Relaxed crystal structures

LiAlO2 (P63mc), relaxed in PBE:
{"group": "P6_3mc", "cell": {"a": 2.815, "c": 9.768}, "sites": [["Al", "2b", "2/3", "1/3", 0], ["Li", "2b", "1/3", "2/3", 0.2415], ["O", "2a", 0, 0, 0.1074], ["O", "2b", "2/3", "1/3", 0.3949]]}

LiAlO2 (I41/amd), relaxed in PBE:
{"group": "I4_1/amd", "origin": 1, "cell": {"a": 3.906, "c": 8.437}, "sites": [["Al", "4a", 0, 0, 0], ["Li", "4b", 0, 0, 0.5], ["O", "8e", 0, 0, 0.2248]]}

Be3Al4O9 (Cm), relaxed in PBE:
{"group": "Cm", "cell": {"a": 4.817, "b": 8.335, "c": 6.945, "beta": 103.28}, "sites": [["O", "2a", 0, 0, 0], ["O", "4b", 0.0295, 0.3443, 0.0017], ["Al", "2a", 0.404, 0, 0.1588], ["Al", "4b", 0.4061, 0.3317, 0.1518], ["O", "2a", 0.7951, 0, 0.3081], ["O", "4b", 0.7842, 0.331, 0.2998], ["Be", "2a", 0.8821, 0, 0.5465], ["Be", "4b", 0.8596, 0.3256, 0.5468], ["O", "2a", 0.25, 0, 0.6261], ["O", "4b", 0.2152, 0.3433, 0.6266], ["Al", "2a", 0.6221, 0, 0.8152]]}

LiAlO2 (R3m), relaxed in PBE:
{"group": "R3m", "cell": {"a": 2.818, "c": 43.657}, "sites": [["O", "3a", 0, 0, 0], ["Al", "3a", 0, 0, 0.357], ["O", "3a", 0, 0, 0.7142], ["Li", "3a", 0, 0, 0.0779], ["O", "3a", 0, 0, 0.4452], ["Al", "3a", 0, 0, 0.1355], ["O", "3a", 0, 0, 0.826], ["Li", "3a", 0, 0, 0.5232], ["O", "3a", 0, 0, 0.2218], ["Al", "3a", 0, 0, 0.9118], ["O", "3a", 0, 0, 0.6024], ["Li", "3a", 0, 0, 0.2993]]}
